Relaxed structures from a DFT study of Al on Zr's site paired with one Zr vacancy in ZrAl (Cmcm)

They can include metastable forms and reference structures, such as a clean host or a free molecule. Learned potentials proposed many of the starting structures, and made any amorphous part.

A periodic cell (Al49Zr46), relaxed in r2SCAN:
95
Lattice="-10.1082 0 8.5506 -10.1082 0 -8.5506 0 -10.9038 8.5506" pbc="T T T"
Zr -10.04 -1.768 -5.259
Zr -11.82 -3.716 -3.256
Al -10.115 -6.248 -3.197
Al -15.387 -0.789 -3.249
Al -11.79 -0.801 -3.207
Al -8.229 -0.798 -3.176
Al -5.249 -0.798 -3.176
Zr -8.394 -3.728 -3.108
Zr -13.556 -1.751 -1.157
Zr -11.826 -7.227 -1.068
Zr -8.423 -7.158 -1.065
Al -13.484 -4.684 -1.073
Al -10.204 -4.668 -1.077
Al -6.738 -2.012 -1.064
Zr -9.982 -1.716 -1.032
Zr -3.496 -1.716 -1.032
Zr -16.847 -1.706 -0.935
Al -6.738 -6.229 1.032
Zr -8.38 -3.748 0.979
Zr -5.097 -3.748 0.979
Zr -10.124 -9.124 1.057
Al -13.508 -6.264 1.075
Al -10.114 -6.213 1.053
Zr -15.168 -3.691 1.065
Zr -11.81 -3.72 1.109
Al -18.635 -0.753 1.068
Al -15.06 -0.753 1.068
Al -11.869 -0.82 1.068
Al -8.172 -0.795 1.081
Al -5.307 -0.795 1.081
Al -1.609 -0.82 1.068
Zr -16.847 -1.709 3.082
Al -11.751 -10.147 3.208
Al -8.441 -10.138 3.197
Zr -15.202 -7.181 3.222
Zr -11.793 -7.192 3.2
Zr -8.418 -7.208 3.193
Zr -5.06 -7.209 3.193
Al -6.739 -4.762 3.156
Al -13.533 -4.692 3.227
Al -10.057 -4.663 3.177
Al -3.421 -4.663 3.177
Al -16.847 -4.622 3.245
Al -6.742 -2.11 3.163
Zr -9.995 -1.699 3.169
Zr -3.484 -1.699 3.169
Zr -13.546 -1.768 3.292
Zr -13.515 -9.223 5.31
Zr -6.739 -9.072 5.253
Al -10.093 -6.24 5.332
Al -6.739 -6.191 5.337
Al -3.385 -6.24 5.332
Zr -11.766 -3.716 5.294
Zr -8.398 -3.699 5.309
Zr -5.08 -3.699 5.309
Al -11.796 -0.801 5.344
Al -8.199 -0.789 5.301
Zr -10.062 -9.218 5.38
Zr -3.416 -9.218 5.38
Zr -16.847 -9.037 5.433
Al -13.47 -6.248 5.354
Al -16.847 -6.143 5.383
Zr -15.192 -3.729 5.443
Zr -10.03 -1.75 7.393
Al -11.819 -10.164 7.477
Al -1.659 -10.163 7.477
Al -18.543 -10.121 7.484
Al -15.151 -10.121 7.484
Al -8.283 -10.131 7.483
Al -5.195 -10.131 7.483
Zr -15.162 -7.158 7.486
Zr -11.76 -7.227 7.483
Zr -8.394 -7.181 7.472
Zr -5.084 -7.181 7.472
Al -13.382 -4.668 7.474
Al -10.102 -4.684 7.478
Al -6.739 -4.634 7.464
Zr -10.044 -9.286 9.624
Zr -3.434 -9.286 9.624
Zr -16.847 -9.193 9.617
Zr -13.462 -9.124 9.607
Zr -6.739 -8.973 9.627
Al -10.077 -6.264 9.625
Al -13.472 -6.213 9.604
Al -6.739 -6.139 9.623
Zr -8.418 -3.691 9.615
Zr -11.776 -3.72 9.66
Al -15.145 -10.138 11.748
Al -11.836 -10.147 11.759
Al -8.274 -10.118 11.763
Al -5.204 -10.118 11.763
Zr -11.792 -7.192 11.751
Zr -8.384 -7.181 11.773
Al -10.053 -4.692 11.778
Zr -10.072 -9.223 13.86

A periodic cell (Al49Zr46), relaxed in r2SCAN:
95
Lattice="-10.1082 0 8.5506 -10.1082 0 -8.5506 0 -10.9038 8.5506" pbc="T T T"
Zr -10.009 -1.654 -5.232
Al -10.08 -6.191 -3.216
Zr -11.786 -3.711 -3.188
Zr -8.388 -3.662 -3.196
Al -15.114 -0.77 -3.205
Al -11.864 -0.782 -3.198
Al -5.261 -0.822 -3.189
Al -8.166 -0.692 -3.108
Zr -11.767 -7.184 -1.082
Zr -8.44 -7.213 -1.069
Al -6.75 -4.768 -1.072
Al -13.492 -4.711 -1.067
Al -10.075 -4.641 -1.073
Al -6.695 -2.091 -1.067
Zr -13.506 -1.794 -1.068
Zr -16.849 -1.698 -1.073
Zr -3.461 -1.668 -1.089
Zr -10.015 -1.641 -1.078
Zr -11.78 -3.71 1.043
Zr -5.055 -3.718 1.049
Al -5.278 -0.791 1.02
Al -8.206 -0.723 0.976
Zr -10.067 -9.158 1.128
Al -13.462 -6.257 1.069
Al -10.099 -6.219 1.07
Al -6.745 -6.247 1.083
Zr -15.169 -3.721 1.066
Zr -8.405 -3.679 1.056
Al -18.57 -0.766 1.055
Al -15.139 -0.767 1.057
Al -11.845 -0.784 1.062
Al -1.615 -0.787 1.073
Zr -16.863 -1.823 3.064
Zr -10.044 -1.74 3.116
Zr -3.423 -1.733 3.128
Al -11.819 -10.134 3.212
Al -8.221 -10.12 3.25
Zr -15.173 -7.189 3.2
Zr -11.774 -7.208 3.218
Zr -8.407 -7.211 3.223
Zr -5.068 -7.205 3.228
Al -16.862 -4.701 3.211
Al -13.459 -4.657 3.196
Al -10.108 -4.68 3.202
Al -6.738 -4.669 3.191
Al -3.361 -4.676 3.21
Zr -13.549 -1.679 3.277
Zr -6.752 -1.737 3.308
Zr -3.444 -9.248 5.329
Zr -13.485 -9.124 5.318
Al -16.866 -6.253 5.333
Al -10.077 -6.258 5.344
Al -13.477 -6.212 5.338
Al -6.754 -6.149 5.346
Zr -15.176 -3.736 5.344
Zr -11.787 -3.72 5.349
Zr -8.433 -3.705 5.341
Zr -5.051 -3.706 5.343
Al -11.72 -0.786 5.338
Al -8.482 -0.773 5.347
Zr -16.86 -9.205 5.354
Zr -10.046 -9.237 5.366
Al -6.71 -8.865 5.401
Al -3.377 -6.253 5.35
Al -18.593 -10.142 7.473
Al -15.102 -10.131 7.471
Al -11.864 -10.123 7.487
Al -5.136 -10.087 7.452
Al -1.637 -10.128 7.478
Zr -15.163 -7.193 7.475
Zr -11.763 -7.212 7.469
Zr -8.415 -7.212 7.489
Zr -5.097 -7.202 7.475
Al -13.472 -4.662 7.476
Al -10.099 -4.711 7.484
Al -6.748 -4.657 7.482
Zr -10.095 -1.794 7.477
Zr -16.852 -9.184 9.516
Zr -10.071 -9.218 9.578
Zr -3.422 -9.23 9.577
Al -13.466 -6.232 9.617
Al -10.118 -6.245 9.63
Al -6.754 -6.207 9.609
Zr -11.802 -3.709 9.61
Zr -8.424 -3.712 9.61
Zr -13.521 -9.16 9.698
Zr -6.762 -9.079 9.706
Zr -8.425 -7.21 11.745
Al -15.372 -10.123 11.79
Al -11.742 -10.137 11.755
Al -8.431 -10.147 11.755
Al -5.075 -10.136 11.758
Zr -11.798 -7.2 11.774
Al -10.104 -4.641 11.757
Zr -10.091 -9.119 13.887

A periodic cell (Al49Zr46), relaxed in r2SCAN:
95
Lattice="-10.1082 0 8.5506 -10.1082 0 -8.5506 0 -10.9038 8.5506" pbc="T T T"
Zr -10.036 -1.729 -5.243
Al -10.13 -6.206 -3.198
Zr -11.797 -3.699 -3.183
Zr -8.405 -3.696 -3.192
Al -15.137 -0.789 -3.206
Al -11.841 -0.786 -3.191
Al -5.238 -0.784 -3.158
Al -8.205 -0.741 -3.113
Zr -11.755 -7.226 -1.069
Zr -8.431 -7.18 -1.069
Al -6.723 -4.763 -1.069
Al -13.471 -4.725 -1.069
Al -10.099 -4.643 -1.069
Al -6.695 -2.088 -1.07
Zr -13.519 -1.795 -1.069
Zr -16.873 -1.696 -1.069
Zr -10.019 -1.659 -1.069
Zr -3.425 -1.729 -1.069
Zr -15.203 -3.772 1.037
Zr -11.797 -3.699 1.044
Zr -5.045 -3.705 1.05
Al -5.238 -0.784 1.019
Al -8.205 -0.741 0.973
Zr -10.107 -9.138 1.061
Al -13.444 -6.268 1.057
Al -10.13 -6.206 1.059
Al -6.706 -6.235 1.07
Zr -8.405 -3.696 1.053
Al -15.137 -0.789 1.068
Al -11.841 -0.786 1.052
Al -1.609 -0.822 1.078
Al -18.578 -0.728 1.073
Zr -15.202 -7.188 3.148
Zr -8.417 -7.205 3.118
Zr -16.863 -1.746 3.121
Zr -10.036 -1.729 3.104
Zr -3.408 -1.725 3.147
Al -11.741 -10.139 3.227
Al -8.426 -10.123 3.239
Al -16.84 -4.674 3.231
Al -13.469 -4.675 3.199
Al -10.119 -4.681 3.188
Al -6.732 -4.674 3.181
Al -3.361 -4.675 3.212
Zr -11.756 -7.201 3.253
Zr -5.094 -7.188 3.264
Zr -13.516 -1.725 3.265
Zr -6.755 -1.746 3.291
Zr -8.436 -3.608 5.242
Zr -16.858 -9.183 5.338
Zr -13.487 -9.154 5.314
Zr -3.373 -9.228 5.322
Al -16.815 -6.235 5.342
Al -13.507 -6.244 5.345
Al -11.717 -0.822 5.333
Al -8.47 -0.728 5.339
Zr -10.054 -9.239 5.441
Zr -6.782 -9.081 5.352
Al -9.935 -6.265 5.355
Al -3.336 -6.268 5.354
Al -6.92 -6.2 5.359
Zr -11.755 -3.785 5.386
Zr -5.095 -3.772 5.375
Zr -15.153 -3.706 5.362
Al -1.662 -10.17 7.481
Al -18.545 -10.109 7.481
Al -15.152 -10.142 7.481
Al -11.869 -10.132 7.481
Al -5.018 -10.069 7.481
Al -8.416 -7.441 7.482
Zr -15.18 -7.227 7.481
Zr -11.687 -7.175 7.481
Zr -5.186 -7.155 7.481
Al -13.496 -4.696 7.481
Al -9.955 -4.706 7.481
Al -6.889 -4.635 7.481
Zr -10.059 -1.777 7.481
Zr -10.054 -9.239 9.522
Zr -16.858 -9.183 9.624
Zr -13.487 -9.154 9.649
Zr -3.373 -9.228 9.64
Zr -6.782 -9.081 9.611
Al -9.936 -6.265 9.608
Al -13.507 -6.244 9.617
Al -6.919 -6.2 9.604
Zr -11.755 -3.785 9.577
Zr -8.436 -3.608 9.721
Al -11.741 -10.139 11.735
Al -8.426 -10.123 11.723
Al -5.1 -10.133 11.746
Zr -11.756 -7.201 11.709
Al -15.208 -10.133 11.768
Zr -8.417 -7.205 11.844
Al -10.119 -4.681 11.774
Zr -10.107 -9.138 13.902

A periodic cell (Al49Zr46), relaxed in r2SCAN:
95
Lattice="-10.1082 0 8.5506 -10.1082 0 -8.5506 0 -10.9038 8.5506" pbc="T T T"
Zr -10.054 -1.683 -5.28
Al -10.096 -6.2 -3.212
Zr -11.806 -3.722 -3.2
Zr -8.399 -3.711 -3.208
Al -15.107 -0.767 -3.198
Al -11.858 -0.79 -3.204
Al -8.246 -0.796 -3.191
Al -5.231 -0.796 -3.191
Zr -11.802 -7.197 -1.097
Zr -8.44 -7.196 -1.066
Al -6.738 -4.765 -1.081
Al -13.489 -4.705 -1.068
Al -10.103 -4.648 -1.081
Al -6.738 -2.059 -1.101
Zr -13.503 -1.79 -1.059
Zr -16.846 -1.701 -1.072
Zr -10.011 -1.661 -1.086
Zr -3.465 -1.661 -1.086
Zr -8.414 -3.711 1.047
Zr -5.062 -3.712 1.047
Al -8.217 -0.777 1.021
Al -5.259 -0.777 1.021
Zr -10.069 -9.159 1.145
Al -13.441 -6.25 1.081
Al -10.145 -6.219 1.054
Al -6.738 -6.231 1.067
Zr -15.163 -3.719 1.065
Zr -11.781 -3.699 1.054
Al -18.551 -0.755 1.075
Al -15.141 -0.755 1.075
Al -11.833 -0.783 1.065
Al -1.643 -0.782 1.065
Zr -16.846 -1.818 3.083
Zr -10.057 -1.748 3.135
Zr -3.418 -1.748 3.136
Al -11.858 -10.131 3.2
Zr -15.157 -7.188 3.205
Zr -11.774 -7.2 3.232
Zr -8.429 -7.175 3.165
Zr -5.048 -7.175 3.165
Al -16.846 -4.697 3.212
Al -13.46 -4.653 3.202
Al -10.106 -4.679 3.203
Al -6.739 -4.669 3.198
Al -3.37 -4.679 3.203
Al -8.205 -10.1 3.277
Zr -13.53 -1.683 3.271
Zr -6.738 -1.727 3.31
Zr -16.846 -9.206 5.344
Zr -13.483 -9.121 5.345
Al -16.846 -6.26 5.338
Al -10.055 -6.258 5.343
Al -3.422 -6.258 5.343
Al -13.488 -6.2 5.339
Al -6.739 -6.23 5.336
Zr -15.185 -3.712 5.343
Zr -8.426 -3.7 5.341
Zr -5.051 -3.7 5.341
Al -11.726 -0.789 5.347
Zr -10.105 -9.245 5.366
Zr -3.371 -9.245 5.366
Zr -11.778 -3.722 5.351
Al -8.478 -0.767 5.353
Al -8.181 -10.081 7.428
Al -5.295 -10.081 7.428
Al -18.579 -10.13 7.483
Al -15.113 -10.13 7.483
Al -11.872 -10.136 7.489
Al -1.604 -10.136 7.489
Zr -15.144 -7.196 7.485
Zr -11.781 -7.197 7.454
Zr -8.41 -7.177 7.516
Zr -5.066 -7.178 7.515
Al -10.096 -4.705 7.483
Al -6.738 -4.665 7.471
Al -13.481 -4.648 7.47
Zr -10.082 -1.79 7.492
Zr -16.846 -9.172 9.548
Zr -10.041 -9.236 9.533
Zr -3.435 -9.236 9.533
Al -10.144 -6.25 9.631
Al -13.439 -6.219 9.605
Al -6.738 -6.199 9.622
Zr -11.803 -3.699 9.605
Zr -8.421 -3.719 9.615
Zr -13.515 -9.159 9.695
Zr -6.738 -9.075 9.743
Al -15.379 -10.099 11.828
Al -11.727 -10.131 11.751
Al -8.452 -10.139 11.763
Al -5.024 -10.139 11.763
Zr -11.81 -7.2 11.783
Zr -8.427 -7.188 11.755
Al -10.124 -4.653 11.753
Zr -10.101 -9.121 13.895

A periodic cell (Al49Zr46), relaxed in r2SCAN:
95
Lattice="-10.1082 0 8.5506 -10.1082 0 -8.5506 0 -10.9038 8.5506" pbc="T T T"
Zr -10.048 -1.752 -5.269
Al -15.372 -0.809 -3.284
Al -10.114 -6.242 -3.21
Zr -11.797 -3.713 -3.224
Zr -8.418 -3.702 -3.17
Al -11.77 -0.792 -3.199
Al -8.216 -0.792 -3.166
Al -5.261 -0.792 -3.166
Zr -13.541 -1.759 -1.161
Zr -11.795 -7.216 -1.067
Zr -8.427 -7.19 -1.067
Al -6.738 -4.759 -1.054
Al -13.45 -4.696 -1.06
Al -10.141 -4.663 -1.078
Al -6.737 -2.074 -1.03
Zr -16.846 -1.708 -0.977
Zr -9.996 -1.689 -1.026
Zr -3.48 -1.689 -1.027
Zr -8.429 -3.721 1.031
Zr -5.046 -3.721 1.031
Zr -10.106 -9.121 1.053
Al -13.487 -6.268 1.073
Al -10.108 -6.208 1.067
Al -6.738 -6.245 1.081
Zr -15.147 -3.695 1.06
Zr -11.786 -3.715 1.084
Al -18.627 -0.757 1.057
Al -15.065 -0.756 1.057
Al -11.887 -0.81 1.057
Al -8.164 -0.801 1.11
Al -5.312 -0.801 1.11
Al -1.589 -0.81 1.057
Zr -16.846 -1.698 3.075
Al -11.742 -10.138 3.207
Al -8.445 -10.133 3.199
Zr -15.19 -7.181 3.214
Zr -11.784 -7.198 3.201
Zr -8.421 -7.195 3.202
Zr -5.055 -7.195 3.201
Al -13.495 -4.691 3.206
Al -10.079 -4.662 3.207
Al -6.738 -4.651 3.185
Al -3.397 -4.662 3.207
Al -16.846 -4.622 3.219
Zr -10.107 -1.706 3.173
Zr -3.369 -1.706 3.173
Zr -13.536 -1.752 3.282
Zr -13.504 -9.208 5.31
Zr -6.738 -9.066 5.256
Al -16.846 -6.193 5.341
Al -13.469 -6.242 5.341
Al -10.107 -6.246 5.343
Al -6.738 -6.173 5.331
Al -3.369 -6.246 5.342
Zr -11.787 -3.713 5.326
Al -8.211 -0.81 5.266
Zr -10.053 -9.218 5.396
Zr -3.423 -9.218 5.397
Zr -16.846 -9.085 5.387
Zr -15.166 -3.703 5.381
Zr -8.441 -3.72 5.364
Zr -5.035 -3.719 5.363
Al -11.813 -0.792 5.352
Zr -10.043 -1.759 7.39
Al -11.833 -10.154 7.476
Al -1.642 -10.153 7.475
Al -18.534 -10.139 7.46
Al -15.158 -10.139 7.46
Al -8.258 -10.131 7.499
Al -5.219 -10.132 7.499
Zr -15.157 -7.19 7.483
Zr -11.789 -7.216 7.484
Zr -8.394 -7.167 7.473
Zr -5.081 -7.168 7.472
Al -13.442 -4.663 7.473
Al -10.135 -4.696 7.491
Al -6.737 -4.635 7.474
Zr -10.061 -9.274 9.604
Zr -3.415 -9.274 9.604
Zr -16.846 -9.205 9.621
Zr -13.477 -9.121 9.604
Zr -6.738 -8.99 9.648
Al -10.097 -6.267 9.623
Al -13.475 -6.207 9.618
Al -6.738 -6.146 9.621
Zr -11.797 -3.715 9.635
Zr -8.436 -3.695 9.61
Al -15.139 -10.133 11.75
Al -11.842 -10.138 11.758
Al -8.329 -10.129 11.755
Al -5.146 -10.129 11.755
Zr -11.799 -7.198 11.752
Zr -8.394 -7.181 11.765
Al -10.088 -4.691 11.757
Zr -10.079 -9.208 13.861

A periodic cell (Al49Zr46), relaxed in r2SCAN:
95
Lattice="-10.1082 0 8.5506 -10.1082 0 -8.5506 0 -10.9038 8.5506" pbc="T T T"
Zr -10.08 -1.738 -5.316
Al -10.028 -6.231 -3.21
Zr -11.821 -3.75 -3.198
Al -11.795 -0.816 -3.202
Al -8.205 -0.833 -3.171
Al -5.276 -0.79 -3.17
Al -15.135 -0.744 -3.195
Zr -11.771 -7.142 -1.096
Al -13.55 -4.694 -1.06
Al -6.961 -4.71 -1.127
Al -9.909 -4.639 -1.148
Zr -13.485 -1.78 -1.092
Zr -16.841 -1.707 -1.06
Zr -3.458 -1.69 -1.09
Zr -8.437 -7.278 -1.012
Al -6.693 -1.996 -0.977
Zr -10.03 -1.69 -1.045
Zr -11.748 -3.722 0.982
Zr -5.092 -3.718 0.987
Al -15.079 -0.758 1.042
Al -8.24 -0.791 1.049
Zr -10.105 -9.15 1.074
Al -13.48 -6.247 1.073
Al -10.111 -6.205 1.058
Al -6.744 -6.217 1.057
Zr -15.196 -3.71 1.135
Zr -8.425 -3.706 1.122
Al -18.58 -0.778 1.062
Al -11.865 -0.792 1.078
Al -5.185 -0.778 1.063
Al -1.665 -0.792 1.054
Zr -16.817 -1.712 3.077
Zr -10.081 -1.732 3.147
Al -11.776 -10.148 3.212
Al -8.427 -10.15 3.207
Zr -11.79 -7.224 3.204
Zr -8.417 -7.18 3.195
Zr -5.064 -7.207 3.185
Zr -15.197 -7.129 3.239
Al -13.414 -4.663 3.193
Al -10.15 -4.682 3.21
Al -6.706 -4.667 3.192
Al -3.429 -4.667 3.2
Zr -3.389 -1.732 3.173
Al -17.087 -4.613 3.287
Zr -13.529 -1.732 3.292
Zr -6.727 -1.742 3.297
Zr -6.728 -9.054 5.245
Zr -16.872 -9.179 5.34
Zr -13.456 -9.141 5.344
Al -10.115 -6.262 5.339
Al -16.962 -6.229 5.334
Al -13.447 -6.202 5.338
Al -6.723 -6.185 5.337
Al -3.416 -6.249 5.343
Zr -15.172 -3.729 5.35
Zr -11.785 -3.681 5.348
Zr -8.427 -3.733 5.342
Zr -5.064 -3.678 5.343
Al -11.741 -0.767 5.346
Zr -10.056 -9.246 5.393
Zr -3.421 -9.236 5.386
Al -8.459 -0.794 5.352
Zr -15.188 -7.123 7.447
Al -18.548 -10.157 7.483
Al -11.826 -10.161 7.48
Al -15.149 -10.089 7.474
Al -8.233 -10.133 7.471
Al -5.199 -10.115 7.489
Al -1.649 -10.12 7.479
Zr -11.795 -7.228 7.476
Zr -8.398 -7.169 7.483
Zr -5.087 -7.197 7.496
Al -10.146 -4.712 7.471
Al -6.705 -4.654 7.48
Al -13.427 -4.645 7.478
Zr -10.096 -1.779 7.479
Zr -8.443 -3.709 9.542
Zr -10.058 -9.253 9.563
Zr -16.853 -9.193 9.629
Zr -3.401 -9.217 9.589
Zr -13.47 -9.12 9.607
Al -13.474 -6.208 9.611
Al -10.116 -6.245 9.618
Al -6.753 -6.165 9.639
Zr -6.729 -9.058 9.712
Zr -11.763 -3.728 9.674
Al -15.147 -10.136 11.741
Zr -8.438 -7.278 11.696
Al -8.422 -10.168 11.763
Al -11.799 -10.107 11.756
Al -5.043 -10.108 11.777
Zr -11.777 -7.141 11.781
Al -9.936 -4.658 11.813
Zr -10.092 -9.155 13.89

A periodic cell (Al49Zr46), relaxed in r2SCAN:
95
Lattice="-10.1082 0 8.5506 -10.1082 0 -8.5506 0 -10.9038 8.5506" pbc="T T T"
Zr -10.05 -1.751 -5.264
Al -15.365 -0.797 -3.268
Al -10.126 -6.242 -3.206
Zr -11.796 -3.706 -3.204
Zr -8.42 -3.712 -3.184
Al -11.772 -0.79 -3.195
Al -8.22 -0.796 -3.164
Al -5.286 -0.788 -3.16
Zr -13.545 -1.747 -1.158
Zr -11.798 -7.21 -1.059
Zr -8.435 -7.212 -1.089
Al -13.482 -4.689 -1.073
Al -10.115 -4.661 -1.069
Al -6.746 -4.761 -1.046
Al -6.753 -2.085 -1.042
Zr -9.976 -1.698 -1.013
Zr -3.484 -1.672 -1.036
Zr -16.855 -1.707 -0.939
Al -1.585 -0.809 1.048
Zr -10.117 -9.118 1.073
Al -13.496 -6.259 1.073
Al -6.752 -6.271 1.059
Al -10.101 -6.201 1.063
Zr -15.152 -3.687 1.058
Zr -11.796 -3.721 1.071
Zr -8.406 -3.688 1.069
Zr -5.066 -3.715 1.072
Al -18.65 -0.756 1.058
Al -15.058 -0.751 1.062
Al -11.873 -0.818 1.076
Al -8.108 -0.764 1.099
Al -5.306 -0.778 1.096
Zr -16.85 -1.695 3.066
Al -11.788 -10.143 3.203
Al -8.442 -10.141 3.199
Zr -15.214 -7.185 3.219
Zr -11.777 -7.194 3.203
Zr -8.436 -7.206 3.197
Zr -5.062 -7.187 3.202
Al -6.75 -4.763 3.179
Al -13.498 -4.692 3.207
Al -3.345 -4.677 3.203
Al -16.835 -4.618 3.218
Al -10.109 -4.64 3.205
Al -6.691 -2.101 3.19
Zr -3.448 -1.717 3.169
Zr -9.979 -1.633 3.163
Zr -13.564 -1.762 3.294
Al -8.174 -0.746 5.245
Zr -6.753 -9.071 5.257
Al -3.358 -6.255 5.339
Al -16.849 -6.189 5.346
Al -13.474 -6.234 5.342
Al -10.09 -6.235 5.344
Al -6.76 -6.19 5.349
Zr -11.795 -3.716 5.338
Zr -8.408 -3.666 5.303
Zr -5.055 -3.719 5.306
Al -11.791 -0.799 5.328
Zr -13.478 -9.199 5.383
Zr -10.066 -9.214 5.367
Zr -3.435 -9.229 5.428
Zr -16.856 -9.082 5.36
Zr -15.174 -3.696 5.384
Al -1.577 -10.151 7.441
Zr -10.016 -1.759 7.367
Al -11.772 -10.157 7.502
Al -18.545 -10.132 7.452
Al -15.196 -10.138 7.468
Al -8.303 -10.112 7.498
Al -5.27 -10.116 7.502
Zr -15.16 -7.202 7.474
Zr -11.786 -7.205 7.479
Zr -8.398 -7.194 7.497
Zr -5.085 -7.182 7.476
Al -13.471 -4.652 7.481
Al -10.095 -4.687 7.473
Al -6.744 -4.632 7.466
Zr -3.394 -9.269 9.533
Zr -16.86 -9.218 9.617
Zr -13.479 -9.122 9.577
Al -10.098 -6.257 9.615
Al -13.472 -6.213 9.615
Al -6.737 -6.157 9.618
Zr -11.794 -3.711 9.609
Zr -8.433 -3.7 9.622
Zr -10.05 -9.275 9.667
Zr -6.791 -9.012 9.717
Zr -11.77 -7.223 11.743
Al -11.897 -10.15 11.759
Al -15.138 -10.123 11.752
Al -4.969 -10.075 11.764
Zr -8.403 -7.118 11.768
Al -10.118 -4.679 11.755
Zr -10.035 -9.228 13.778

A periodic cell (Al49Zr46), relaxed in r2SCAN:
95
Lattice="-10.1082 0 8.5506 -10.1082 0 -8.5506 0 -10.9038 8.5506" pbc="T T T"
Zr -10.067 -1.72 -5.281
Al -10.153 -6.207 -3.206
Zr -11.784 -3.69 -3.208
Zr -8.416 -3.725 -3.2
Al -15.11 -0.787 -3.192
Al -11.83 -0.782 -3.203
Al -8.224 -0.788 -3.184
Al -5.246 -0.776 -3.186
Zr -11.778 -7.234 -1.07
Zr -8.437 -7.162 -1.07
Al -6.722 -4.756 -1.07
Al -13.442 -4.711 -1.07
Al -10.119 -4.652 -1.07
Al -6.748 -2.076 -1.07
Zr -13.484 -1.782 -1.07
Zr -16.866 -1.694 -1.07
Zr -10.012 -1.696 -1.07
Zr -3.479 -1.686 -1.07
Zr -15.182 -3.76 1.037
Al -8.223 -0.788 1.044
Al -5.246 -0.776 1.046
Zr -10.124 -9.137 1.067
Al -13.412 -6.263 1.076
Al -10.153 -6.207 1.066
Al -6.699 -6.229 1.071
Zr -11.785 -3.69 1.068
Zr -8.416 -3.725 1.06
Zr -5.072 -3.681 1.062
Al -15.11 -0.787 1.052
Al -11.83 -0.782 1.063
Al -1.648 -0.819 1.057
Al -18.577 -0.728 1.059
Zr -15.198 -7.181 3.148
Zr -8.42 -7.185 3.122
Zr -16.845 -1.725 3.099
Zr -10.067 -1.72 3.141
Al -11.824 -10.132 3.191
Al -8.441 -10.123 3.195
Al -16.847 -4.671 3.204
Al -13.476 -4.678 3.202
Al -10.108 -4.689 3.222
Al -6.739 -4.671 3.207
Al -3.367 -4.678 3.209
Zr -3.402 -1.746 3.151
Zr -11.749 -7.188 3.287
Zr -5.089 -7.181 3.263
Zr -13.511 -1.746 3.26
Zr -6.737 -1.725 3.312
Zr -6.729 -9.07 5.212
Zr -16.837 -9.183 5.332
Al -3.304 -6.263 5.335
Al -16.808 -6.228 5.34
Al -13.54 -6.218 5.337
Zr -15.18 -3.681 5.349
Zr -8.431 -3.619 5.286
Zr -10.081 -9.25 5.358
Zr -3.425 -9.235 5.413
Zr -13.459 -9.138 5.368
Al -9.883 -6.295 5.42
Al -6.936 -6.209 5.4
Zr -11.773 -3.775 5.38
Zr -5.074 -3.76 5.374
Al -11.756 -0.819 5.353
Al -8.469 -0.728 5.352
Al -1.637 -10.174 7.481
Al -18.544 -10.089 7.481
Al -15.158 -10.141 7.481
Al -11.794 -10.133 7.481
Al -8.211 -10.115 7.481
Al -5.27 -10.099 7.481
Zr -15.164 -7.226 7.481
Zr -11.816 -7.163 7.481
Zr -5.062 -7.153 7.48
Al -13.523 -4.662 7.481
Al -10.004 -4.702 7.481
Al -6.84 -4.637 7.481
Zr -10.064 -1.772 7.481
Zr -3.425 -9.235 9.549
Al -9.883 -6.296 9.541
Zr -10.081 -9.251 9.603
Zr -16.837 -9.183 9.63
Zr -13.459 -9.138 9.593
Al -13.54 -6.218 9.624
Al -6.935 -6.209 9.562
Zr -11.773 -3.776 9.582
Zr -6.729 -9.07 9.75
Zr -8.431 -3.619 9.675
Al -15.11 -10.134 11.733
Zr -11.749 -7.189 11.674
Al -10.108 -4.689 11.739
Al -11.825 -10.132 11.77
Al -8.441 -10.123 11.766
Al -5.002 -10.134 11.779
Zr -8.42 -7.186 11.839
Zr -10.124 -9.137 13.895
